Relaxed structures from a DFT study of these cases:
- an O vacancy with added 2 H near the interface of amorphous Al2O3 on amorphous InGaZn4O7
- an O vacancy near the interface of amorphous Al2O3 on amorphous InGaZn4O7

They can include metastable forms and reference structures, such as a clean host or a free molecule. Learned potentials proposed many of the starting structures, and made any amorphous part.

A periodic cell (Al52Ga11H2In11O154Zn44, charge +2), relaxed in r2SCAN:
274
Lattice="11 0 0 0 11 0 0 0 25.5228" pbc="T T T"
Al 3.613 1.359 0.036
Zn 3.532 4.383 0.053
Zn 0.554 1.351 0.23
O 5.503 3.923 0.186
O 8.546 7.741 0.173
Al 10.674 4.575 0.353
Zn 2.217 6.996 0.426
Zn 5.08 8.637 0.407
Ga 6.636 0.495 0.522
Zn 10.497 7.897 0.464
O 6.988 9.723 0.596
In 7.55 5.808 0.686
O 3.197 8.856 0.803
Zn 8.614 2.305 1.431
O 2.98 5.593 1.441
O 6.009 7.189 1.44
O 3.929 1.888 1.694
O 10.421 1.557 1.848
O 6.865 1.369 2.125
O 7.754 3.981 2.081
O 10.849 4.461 2.147
O 0.88 7.59 2.096
In 7.747 8.445 2.135
In 5.693 3.19 2.281
Zn 4.457 6.503 2.384
Zn 1.353 5.68 2.601
O 8.713 6.601 2.581
Zn 2.362 8.894 2.655
Zn 10.724 10.893 2.813
O 9.545 9.357 2.97
O 1.677 10.681 3.042
Ga 3.055 0.951 3.054
Zn 0.346 2.771 3.181
O 4.879 4.87 3.336
Zn 10.49 7.671 3.531
In 8.961 4.81 3.644
O 3.8 7.893 3.626
O 6.959 9.565 3.68
Zn 6.339 0.591 3.835
O 2.171 2.425 3.83
O 4.42 10.966 3.793
O 5.462 2.484 4.407
Zn 5.246 8.967 4.438
O 1.96 5.444 4.464
Ga 8.671 9.997 4.624
O 10.218 3.358 4.727
In 3.449 3.839 4.676
O 10.31 0.148 4.814
Zn 5.76 5.755 4.834
O 0.954 8.365 4.835
O 9.972 6.301 5.063
Zn 2.628 7.276 5.086
Zn 1.065 10.316 5.22
O 7.58 5 5.28
O 7.686 0.431 5.352
O 6.386 7.382 5.574
Zn 4.353 0.593 5.652
In 0.392 4.82 5.773
O 8.947 8.637 5.843
Zn 9.464 1.571 5.897
Ga 8.159 6.851 5.925
O 4.682 4.65 6.107
O 2.501 0.279 6.156
In 6.483 3.241 6.17
O 5.018 9.763 6.218
In 10.798 7.947 6.596
O 1.848 3.594 6.707
O 3.317 7.684 6.838
Zn 6.656 10.765 6.881
Zn 1.557 1.668 6.978
O 5.456 1.454 7.052
O 8.245 2.459 7.139
Zn 5.402 8.122 7.223
Zn 2.959 9.608 7.326
O 0.878 9.488 7.42
O 0.61 6.165 7.462
O 10.764 1.478 7.603
O 8.752 6.84 7.753
Zn 4.737 5.118 7.977
O 6.298 4.015 8.234
Zn 2.385 6.811 8.243
O 6.776 9.573 8.391
Zn 4.265 1.167 8.544
Zn 9.756 2.845 8.518
O 5.667 6.746 8.543
Ga 2.013 3.838 8.561
Zn 0.125 10.806 8.589
Zn 7.029 2.289 8.732
Zn 7.371 5.591 8.809
O 2.624 2.123 8.926
O 3.863 10.3 8.938
Zn 10.347 5.71 8.994
O 3.182 5.118 9.139
In 8.325 8.434 9.158
O 8.886 4.442 9.317
O 0.496 4.017 9.55
O 9.568 10.054 9.612
O 5.75 1.337 9.905
O 2.422 7.667 9.914
Zn 5.704 10.178 10.015
O 8.624 1.999 10.092
O 10.484 7.095 10.341
O 1.143 10.924 10.265
Zn 5.587 7.255 10.394
O 7.59 6.992 10.474
Ga 8.56 0.269 10.672
In 2.857 9.593 10.689
In 2.129 1.666 10.939
Ga 8.512 3.683 11.026
Zn 3.499 5.168 11.146
Ga 1.137 7.214 11.114
O 4.79 8.831 11.212
O 7.243 10.196 11.247
Ga 5.478 2.422 11.333
Zn 10.763 9.821 11.329
O 6.711 3.809 11.379
Zn 0.48 4.388 11.539
O 3.805 3.215 11.575
Zn 9.034 6.857 11.826
O 3.414 0.317 11.87
O 9.637 4.862 11.916
O 4.982 6.122 11.952
O 1.235 8.793 12.06
O 9.659 0.219 12.164
O 0.697 2.55 12.166
O 1.777 5.77 12.159
Zn 6.503 5.248 12.715
O 9.482 8.533 12.764
Zn 4.844 7.892 12.928
O 5.668 1.525 13.042
Ga 10.19 1.728 12.984
Zn 7.866 9.597 12.992
O 8.62 2.729 13.131
Al 4.095 0.612 13.436
Zn 4.174 3.471 13.648
O 7.98 6.095 13.651
Zn 0.153 8.562 13.727
H 2.983 4.58 13.788
Zn 9.42 4.737 13.903
O 3.17 7.64 13.865
Ga 7.1 2.223 14.076
Al 2.229 6.163 14.136
O 6.434 8.393 14.052
Zn 1.471 2.634 14.237
O 3.241 1.88 14.266
O 6.116 3.911 14.269
O 4.238 10.091 14.39
O 0.043 1.31 14.498
O 0.155 4.112 14.476
O 7.222 10.77 14.537
O 0.639 6.869 14.614
O 1.301 9.773 14.819
Al 7.501 7.23 14.945
Al 2.876 8.992 14.947
Al 5.837 9.814 15.186
Al 0.309 0.014 15.584
O 7.81 1.923 15.812
O 3.087 5.726 15.796
O 8.956 7.823 15.915
O 9.655 10.42 15.92
Al 8.1 0.214 15.987
Al 6.073 4.567 15.952
O 9.523 5.409 16.046
O 6.363 6.329 16.01
Al 10.678 6.827 16.09
Al 10.96 4.093 16.234
O 1.642 3.151 16.326
O 4.687 3.408 16.352
O 5.38 0.21 16.554
Al 3.07 4.133 16.552
O 3.053 8.362 16.59
O 6.366 8.91 16.634
O 7.379 4.138 17.015
Al 9.6 9.058 17.03
O 0.802 0.513 17.123
O 0.619 5.583 17.114
O 0.188 8.285 17.086
Al 4.904 1.789 17.194
O 9.952 3.097 17.256
Al 3.324 6.545 17.435
Al 8.028 2.547 17.522
Al 8.558 5.296 17.54
Al 1.575 1.924 17.632
Al 6.3 7.442 17.696
O 7.745 10.979 17.729
Al 1.784 8.709 17.827
O 3.301 1.528 17.945
Al 6.084 10.24 17.975
O 3.077 4.754 18.148
H 0.841 5.634 18.061
O 6.238 2.315 18.258
O 4.913 6.509 18.295
O 7.702 6.59 18.391
O 2.272 7.236 18.635
O 9.455 9.495 18.724
O 2.199 10.059 18.847
O 8.867 1.921 19.018
O 1.122 2.925 19.008
O 5.866 8.776 19.003
Al 10.236 3.138 19.117
O 9.179 4.655 19.111
O 5.115 0.141 19.341
Al 8.964 0.177 19.277
Al 3.35 0.328 19.285
Al 2.526 4.161 19.734
Al 5.79 3.099 19.752
O 6.433 4.732 20.001
O 1.052 5.351 20.049
Al 5.13 5.939 20.001
Al 8.11 5.681 20.136
Al 9.965 8.564 20.1
O 4 3.069 20.165
O 0.685 8.447 20.179
O 10.68 0.297 20.291
Al 1.954 7.017 20.365
O 9.172 7.1 20.418
Al 1.171 10.173 20.465
O 3.54 5.58 20.64
Al 5.008 8.645 20.561
O 7.775 10.83 20.571
O 2.469 0.414 20.813
Al 6.129 0.339 20.91
O 10.468 3.083 20.955
O 3.278 8.342 20.971
O 5.829 7.143 21.122
O 6.001 2.08 21.175
Al 0.47 4.446 21.435
Al 10.73 1.483 21.687
O 9.53 9.225 21.685
O 5.309 9.96 21.664
Al 4.377 2.596 21.89
O 2.116 3.839 21.938
O 8.376 5.562 21.998
O 1.803 6.66 22.148
Al 9 7.317 22.19
Al 8.409 10.504 22.266
O 0.953 10.086 22.393
Al 3.267 5.347 22.511
Al 2.357 0.33 22.608
O 9.231 1.152 22.551
O 4.002 1.123 22.769
O 4.701 4.087 22.82
Al 2.959 8.081 22.765
O 1.087 1.657 22.903
O 6.83 0.326 22.993
O 10.743 4.843 22.995
O 7.603 7.968 22.983
O 4.203 6.833 23.134
Al 5.961 7.222 23.071
O 10.418 7.498 23.269
O 7.522 3.396 23.404
Al 8.909 4.612 23.36
Al 10.605 9.318 23.403
Al 5.069 10.54 23.409
O 3.258 9.84 23.495
Al 7.883 1.68 23.567
Al 1.636 3.277 23.747
Al 0.803 6.369 23.685
O 8.949 9.953 23.93
Al 6.019 4.237 24.023
O 2.259 5.073 24.06
O 5.739 8.858 24.112
O 6.547 5.891 24.188
O 1.94 7.855 24.249
Al 7.683 8.883 24.57
O 3.037 2.739 24.708
Al 2.112 9.57 25.028
O 5.041 0.411 25.094
O 0.404 3.166 25.103
O 9.055 4.727 25.145
O 0.29 9.523 25.112
O 7.997 1.485 25.288
O 0.332 6.146 25.442
O 2.162 0.337 25.468

A periodic cell (Al52Ga11H2In11O154Zn44, charge +2), relaxed in r2SCAN:
274
Lattice="11 0 0 0 11 0 0 0 25.5228" pbc="T T T"
Al 3.596 1.363 0.034
Zn 3.516 4.372 0.058
Zn 0.534 1.343 0.21
O 5.473 3.884 0.194
O 8.553 7.775 0.183
Al 10.658 4.581 0.346
Zn 2.233 6.974 0.387
Zn 5.077 8.659 0.399
Ga 6.63 0.514 0.511
Zn 10.502 7.913 0.461
O 6.99 9.745 0.585
In 7.56 5.842 0.686
O 3.193 8.853 0.793
Zn 8.606 2.325 1.425
O 2.974 5.597 1.442
O 6.006 7.215 1.439
O 3.911 1.9 1.695
O 10.41 1.569 1.841
O 6.854 1.381 2.122
O 7.74 3.994 2.076
O 10.832 4.472 2.142
O 0.866 7.607 2.087
In 7.736 8.473 2.129
In 5.682 3.196 2.273
Zn 4.454 6.517 2.366
Zn 1.333 5.7 2.572
O 8.69 6.617 2.576
Zn 2.356 8.901 2.627
Zn 10.707 10.906 2.792
Ga 3.045 0.96 3.047
O 9.535 9.373 2.97
O 1.666 10.687 3.041
Zn 0.328 2.782 3.168
O 4.875 4.882 3.32
Zn 10.474 7.683 3.509
In 8.938 4.824 3.634
O 3.801 7.913 3.605
O 6.954 9.589 3.679
Zn 6.329 0.601 3.827
O 2.147 2.427 3.832
O 4.408 10.977 3.793
O 5.431 2.491 4.413
O 1.947 5.468 4.436
Zn 5.232 8.993 4.433
In 3.433 3.857 4.641
Ga 8.664 10.025 4.617
O 10.2 3.378 4.719
O 10.305 0.175 4.801
Zn 5.746 5.782 4.813
O 0.95 8.396 4.813
O 9.945 6.333 5.038
Zn 2.62 7.297 5.049
Zn 1.085 10.351 5.15
O 7.559 5.016 5.271
O 7.678 0.456 5.353
O 6.373 7.405 5.562
Zn 4.361 0.625 5.651
In 0.374 4.854 5.733
O 8.933 8.669 5.846
Zn 9.433 1.595 5.884
Ga 8.147 6.878 5.904
O 2.501 0.3 6.137
O 4.652 4.682 6.075
In 6.456 3.269 6.162
O 5.029 9.797 6.215
In 10.799 8.018 6.561
O 1.833 3.606 6.656
O 3.313 7.73 6.79
Zn 1.496 1.691 6.862
Zn 6.66 10.785 6.895
O 5.453 1.476 7.072
O 8.215 2.487 7.138
Zn 5.401 8.155 7.213
Zn 2.943 9.64 7.323
O 0.582 6.214 7.401
O 0.87 9.529 7.438
O 10.743 1.509 7.573
O 8.693 6.857 7.737
Zn 4.68 5.148 7.934
O 6.233 4.045 8.22
Zn 2.364 6.834 8.159
O 6.785 9.577 8.402
Zn 9.718 2.88 8.492
Ga 1.965 3.833 8.505
O 5.585 6.773 8.541
Zn 4.239 1.218 8.554
Zn 0.119 10.865 8.587
Zn 6.977 2.327 8.725
Zn 7.285 5.646 8.777
Zn 10.227 5.759 8.849
O 3.865 10.337 8.931
O 2.615 2.176 8.972
O 3.104 5.15 9.082
In 8.366 8.46 9.183
O 8.794 4.493 9.268
O 0.383 4.05 9.384
O 9.538 10.15 9.619
O 2.343 7.773 9.788
O 5.713 1.4 9.932
Zn 5.672 10.201 10
O 8.584 2.063 10.094
O 10.323 7.19 10.179
O 1.148 10.996 10.272
Zn 5.551 7.307 10.389
O 7.525 7.034 10.47
Ga 8.494 0.333 10.681
In 2.839 9.638 10.675
Ga 0.988 7.328 10.887
In 2.161 1.712 10.992
Ga 8.444 3.769 10.967
Zn 3.514 5.194 11.027
O 4.737 8.844 11.232
Zn 0.378 4.371 11.337
Zn 10.745 9.977 11.317
O 7.177 10.258 11.253
Ga 5.464 2.455 11.39
O 6.677 3.861 11.425
O 3.791 3.295 11.614
O 9.602 4.924 11.847
Zn 8.967 6.898 11.818
O 3.469 0.343 11.855
O 1.646 5.822 11.886
O 4.928 6.138 11.937
O 1.15 8.806 11.978
O 0.64 2.607 12.104
O 9.593 0.306 12.177
Zn 6.478 5.33 12.741
O 9.377 8.602 12.696
Zn 4.769 7.878 12.947
Ga 10.147 1.814 12.989
Zn 7.767 9.64 12.994
O 5.712 1.569 13.095
O 8.61 2.85 13.227
Al 4.134 0.629 13.443
Al 1.904 6.227 13.643
Zn 4.092 3.616 13.674
O 8.023 6.112 13.665
Zn 0.029 8.697 13.655
Zn 9.447 4.745 13.848
O 3.034 7.572 13.821
H 2.857 4.818 13.951
O 3.233 1.945 14.128
Ga 7.036 2.441 14.15
O 6.345 8.305 14.111
Zn 1.475 2.654 14.238
O 6.018 4.078 14.292
O 0.062 1.325 14.448
O 0.202 4.192 14.406
O 0.436 6.904 14.364
O 4.202 10.059 14.374
O 7.189 10.652 14.599
O 1.259 9.749 14.783
Al 2.828 8.939 14.919
Al 7.564 7.261 14.96
Al 5.785 9.747 15.252
Al 0.339 0.051 15.567
O 7.766 1.92 15.815
O 9.058 7.857 15.84
O 9.677 10.469 15.946
Al 8.095 0.212 15.968
Al 5.875 4.718 16.034
Al 10.724 6.877 15.984
O 4.174 5.522 16.082
O 1.874 3.256 16.203
Al 0.211 4.225 16.179
O 6.736 6.334 16.209
O 4.811 3.12 16.314
O 9.707 5.403 16.261
O 3.082 8.276 16.542
O 5.298 0.098 16.587
Al 3.355 4.031 16.646
O 1.103 5.777 16.691
O 6.398 8.881 16.703
O 7.295 4.08 17.03
Al 9.672 9.067 17.004
O 0.921 0.542 17.059
O 0.239 8.268 17.067
Al 4.814 1.644 17.265
O 10.671 3.039 17.304
Al 8.43 5.328 17.49
Al 3.524 6.468 17.514
Al 1.387 2.109 17.572
Al 7.7 2.428 17.578
O 7.684 0.066 17.72
H 1.164 5.863 17.662
Al 6.41 7.468 17.823
Al 1.85 8.647 17.814
O 3.203 1.581 17.952
Al 6.071 10.216 18.001
O 3.139 4.721 18.207
O 6.118 2.245 18.38
O 5.021 6.569 18.468
O 7.766 6.598 18.538
O 2.354 7.186 18.633
O 9.414 9.484 18.688
O 8.941 1.953 18.795
O 2.179 10.021 18.826
O 9.174 4.596 19.003
Al 10.312 3.174 19.073
O 5.979 8.815 19.101
Al 8.972 0.212 19.232
Al 3.238 0.369 19.245
O 1.248 2.889 19.182
O 5.02 0.124 19.31
Al 5.735 3.111 19.841
Al 2.524 4.125 19.779
O 6.456 4.704 20.06
O 1.066 5.351 20.07
Al 8.2 5.622 20.129
Al 5.176 5.93 20.13
O 0.678 8.432 20.143
Al 9.95 8.526 20.062
O 3.98 3.058 20.244
O 10.643 0.307 20.256
Al 1.957 6.996 20.365
Al 1.139 10.157 20.438
O 9.325 6.996 20.451
O 7.758 10.931 20.528
Al 5.01 8.644 20.592
O 3.561 5.564 20.698
Al 6.076 0.343 20.837
O 2.424 0.39 20.809
O 10.416 3.102 20.937
O 3.281 8.33 20.981
O 5.968 2.057 21.233
O 5.83 7.166 21.213
Al 0.455 4.443 21.433
O 9.444 9.204 21.617
Al 10.713 1.498 21.659
O 5.303 9.989 21.662
Al 4.346 2.583 21.953
O 2.09 3.842 21.985
O 8.349 5.551 22.002
O 1.797 6.666 22.16
Al 8.996 7.314 22.185
Al 8.39 10.529 22.227
O 0.903 10.079 22.37
O 9.216 1.167 22.529
Al 3.25 5.347 22.546
Al 2.319 0.314 22.596
O 3.956 1.108 22.8
Al 2.948 8.074 22.773
O 1.055 1.65 22.897
O 4.685 4.08 22.864
O 6.835 0.308 23.035
O 10.724 4.85 22.995
O 7.611 7.929 23.032
Al 5.952 7.224 23.117
O 4.185 6.831 23.187
O 10.408 7.52 23.268
O 7.51 3.392 23.418
Al 8.894 4.609 23.361
Al 10.595 9.326 23.41
Al 5.062 10.554 23.405
O 3.23 9.835 23.491
Al 7.878 1.675 23.568
Al 1.605 3.279 23.75
Al 0.779 6.378 23.681
O 8.954 9.965 23.891
Al 6.013 4.227 24.05
O 2.236 5.085 24.091
O 5.73 8.872 24.107
O 6.525 5.883 24.232
O 1.909 7.867 24.251
Al 7.692 8.907 24.561
O 2.999 2.736 24.715
Al 2.102 9.574 25.029
O 5.027 0.416 25.102
O 0.37 3.163 25.099
O 9.04 4.738 25.145
O 0.278 9.549 25.114
O 8.007 1.492 25.292
O 0.313 6.154 25.443
O 2.152 0.334 25.491

A periodic cell (Al52Ga11H2In11O154Zn44, charge +2), relaxed in r2SCAN:
274
Lattice="11 0 0 0 11 0 0 0 25.5228" pbc="T T T"
Al 3.608 1.368 0.027
Zn 3.523 4.374 0.063
Zn 0.549 1.355 0.204
O 5.479 3.881 0.196
O 8.568 7.781 0.189
Al 10.668 4.589 0.348
Zn 2.247 6.972 0.379
Zn 5.091 8.661 0.396
Ga 6.64 0.517 0.517
Zn 10.516 7.917 0.474
O 7.003 9.748 0.584
In 7.573 5.847 0.689
O 3.206 8.856 0.791
Zn 8.613 2.329 1.429
O 2.985 5.604 1.445
O 6.013 7.22 1.441
O 3.922 1.903 1.69
O 10.423 1.578 1.835
O 6.864 1.38 2.129
O 7.753 4 2.076
O 10.845 4.478 2.144
O 0.875 7.611 2.103
In 7.744 8.476 2.131
In 5.697 3.205 2.277
Zn 4.464 6.524 2.375
Zn 1.347 5.704 2.58
O 8.692 6.619 2.582
Zn 2.376 8.899 2.62
Zn 10.697 10.907 2.764
Ga 3.057 0.97 3.04
O 9.546 9.37 2.97
O 1.672 10.692 3.022
Zn 0.335 2.786 3.173
O 4.878 4.889 3.329
Zn 10.486 7.685 3.527
In 8.944 4.827 3.642
O 3.809 7.919 3.619
O 6.963 9.601 3.679
O 2.157 2.425 3.837
O 4.402 10.991 3.816
Zn 6.324 0.623 3.85
O 5.47 2.511 4.399
O 1.958 5.473 4.446
Zn 5.263 8.974 4.444
Ga 8.67 10.029 4.618
O 10.206 3.379 4.723
In 3.442 3.855 4.652
O 10.312 0.18 4.787
Zn 5.756 5.771 4.828
O 0.961 8.411 4.843
O 9.958 6.336 5.043
Zn 2.632 7.302 5.069
Zn 1.105 10.369 5.062
O 7.573 5.017 5.287
O 7.689 0.456 5.368
O 6.378 7.4 5.572
Zn 4.324 0.563 5.686
In 0.384 4.85 5.739
O 8.943 8.671 5.845
Zn 9.438 1.588 5.895
Ga 8.156 6.88 5.91
O 4.659 4.675 6.092
O 2.459 0.234 6.171
In 6.458 3.26 6.175
O 5.053 9.777 6.22
O 1.839 3.58 6.647
In 10.804 8.021 6.581
O 3.308 7.715 6.823
Zn 1.502 1.665 6.898
Zn 6.664 10.783 6.906
O 5.431 1.466 7.053
O 8.221 2.484 7.158
Zn 5.389 8.147 7.233
O 0.588 6.199 7.41
Zn 2.887 9.604 7.381
O 10.736 1.478 7.579
O 0.87 9.419 7.615
O 8.705 6.867 7.745
Zn 4.682 5.145 7.956
O 6.242 4.045 8.232
Zn 2.349 6.833 8.204
O 6.783 9.584 8.422
Zn 9.732 2.872 8.506
Ga 1.979 3.817 8.496
Zn 4.256 1.198 8.563
O 5.589 6.772 8.562
Zn 0.112 10.857 8.617
Zn 7.003 2.339 8.748
Zn 7.289 5.653 8.788
O 2.613 2.146 8.949
Zn 10.237 5.769 8.858
O 3.867 10.315 8.952
O 3.103 5.125 9.101
In 8.365 8.467 9.187
O 8.803 4.504 9.285
O 0.38 4.009 9.358
O 9.519 10.16 9.65
O 5.732 1.402 9.924
O 2.404 7.701 9.873
Zn 5.662 10.182 10.026
O 8.607 2.073 10.128
O 10.357 7.176 10.209
O 1.155 0 10.297
Zn 5.549 7.307 10.417
O 7.534 7.041 10.478
Ga 8.49 0.344 10.723
In 2.839 9.618 10.7
In 2.194 1.704 10.991
Ga 8.465 3.788 10.984
Ga 1.013 7.299 10.954
Zn 3.485 5.183 11.071
Zn 0.383 4.342 11.294
O 4.732 8.823 11.293
Zn 10.734 9.966 11.316
O 7.15 10.295 11.283
Ga 5.481 2.439 11.395
O 6.708 3.837 11.472
O 3.802 3.262 11.602
O 3.511 0.335 11.844
Zn 8.984 6.908 11.82
O 9.635 4.924 11.872
O 1.615 5.763 11.928
O 4.938 6.108 11.932
O 1.15 8.818 11.989
O 0.687 2.612 12.136
O 9.613 0.324 12.205
O 9.355 8.637 12.667
Zn 6.499 5.344 12.752
Ga 10.18 1.823 13
Zn 4.638 7.778 12.991
Zn 7.692 9.579 12.989
O 5.75 1.561 13.101
O 8.693 2.912 13.309
Al 4.166 0.583 13.441
Zn 0 8.748 13.649
Zn 4.129 3.58 13.684
Al 1.701 6.027 13.749
O 8.045 6.144 13.66
H 2.997 4.784 13.943
Zn 9.532 4.82 13.879
O 2.896 7.431 13.876
Ga 7.072 2.471 14.138
O 6.285 8.24 14.124
O 3.281 1.892 14.15
Zn 1.56 2.685 14.202
O 6.052 4.083 14.297
O 0.508 4.456 14.347
O 0.305 6.974 14.358
O 4.168 9.99 14.353
O 0.078 1.454 14.513
O 7.153 10.575 14.606
O 1.246 9.789 14.769
Al 2.768 8.874 14.898
Al 7.551 7.259 14.969
Al 5.737 9.689 15.255
Al 0.342 0.101 15.562
O 7.748 1.886 15.797
Al 8.067 0.181 15.942
O 9.021 7.87 15.898
O 9.678 10.49 15.913
Al 5.9 4.703 16.035
Al 10.674 6.911 15.992
O 4.222 5.541 16.106
O 1.913 3.276 16.192
Al 0.292 4.266 16.159
O 9.703 5.364 16.155
O 6.802 6.293 16.236
O 4.828 3.121 16.311
O 3.074 8.275 16.541
O 5.282 0.076 16.577
Al 3.391 4.052 16.646
O 1.076 5.831 16.702
O 6.348 8.845 16.714
O 7.31 4.045 17.022
Al 9.679 9.111 17.007
O 0.91 0.555 17.071
O 0.234 8.294 17.067
Al 4.818 1.633 17.244
O 10.708 3.075 17.259
Al 8.419 5.329 17.433
Al 3.548 6.494 17.52
Al 1.408 2.122 17.557
Al 7.706 2.394 17.558
O 7.683 0.043 17.702
H 1.186 5.942 17.667
Al 1.848 8.658 17.813
O 3.211 1.583 17.943
Al 6.433 7.468 17.856
Al 6.065 10.204 17.996
O 3.142 4.742 18.2
O 6.125 2.22 18.371
O 5.033 6.589 18.493
O 7.792 6.589 18.535
O 2.356 7.195 18.632
O 9.431 9.503 18.694
O 8.973 1.947 18.752
O 2.179 10.03 18.825
Al 10.333 3.188 19.035
O 9.203 4.608 18.953
O 6.031 8.822 19.127
Al 8.991 0.22 19.234
Al 3.241 0.374 19.241
O 1.258 2.903 19.164
O 5.019 0.109 19.305
Al 5.744 3.106 19.825
Al 2.534 4.138 19.773
O 6.473 4.696 20.044
O 1.08 5.361 20.069
Al 8.235 5.615 20.104
Al 5.195 5.924 20.144
O 0.69 8.441 20.148
Al 9.962 8.53 20.06
O 3.988 3.065 20.232
O 10.652 0.317 20.262
Al 1.969 7.006 20.367
O 9.352 6.993 20.444
Al 1.145 10.167 20.442
O 7.772 10.956 20.525
Al 5.034 8.642 20.599
O 3.575 5.566 20.699
Al 6.083 0.343 20.822
O 2.432 0.397 20.809
O 10.422 3.113 20.912
O 3.301 8.332 20.98
O 5.97 2.054 21.22
O 5.847 7.162 21.224
Al 0.462 4.448 21.426
O 9.439 9.206 21.609
Al 10.72 1.516 21.654
O 5.322 9.993 21.663
Al 4.354 2.588 21.943
O 2.099 3.848 21.981
O 8.365 5.547 21.985
O 1.811 6.674 22.16
Al 9.007 7.314 22.177
Al 8.403 10.542 22.224
O 0.913 10.084 22.374
O 9.228 1.18 22.531
Al 3.26 5.352 22.546
Al 2.328 0.322 22.597
O 3.965 1.115 22.799
Al 2.964 8.079 22.773
O 1.062 1.661 22.892
O 4.696 4.082 22.86
O 6.85 0.314 23.039
O 10.735 4.852 22.991
O 7.629 7.918 23.043
Al 5.966 7.223 23.124
O 4.197 6.834 23.191
O 10.42 7.524 23.26
O 7.519 3.396 23.42
Al 8.901 4.615 23.357
Al 10.608 9.328 23.415
Al 5.078 10.561 23.404
O 3.244 9.84 23.489
Al 7.89 1.681 23.574
Al 1.613 3.288 23.746
Al 0.788 6.384 23.678
O 8.968 9.97 23.887
Al 6.02 4.226 24.052
O 2.246 5.091 24.09
O 5.745 8.876 24.104
O 6.536 5.88 24.238
O 1.921 7.874 24.249
Al 7.708 8.91 24.561
O 3.005 2.743 24.714
Al 2.114 9.578 25.027
O 5.04 0.42 25.101
O 0.38 3.173 25.097
O 9.053 4.747 25.142
O 0.289 9.55 25.121
O 8.018 1.495 25.297
O 0.325 6.162 25.444
O 2.163 0.339 25.483
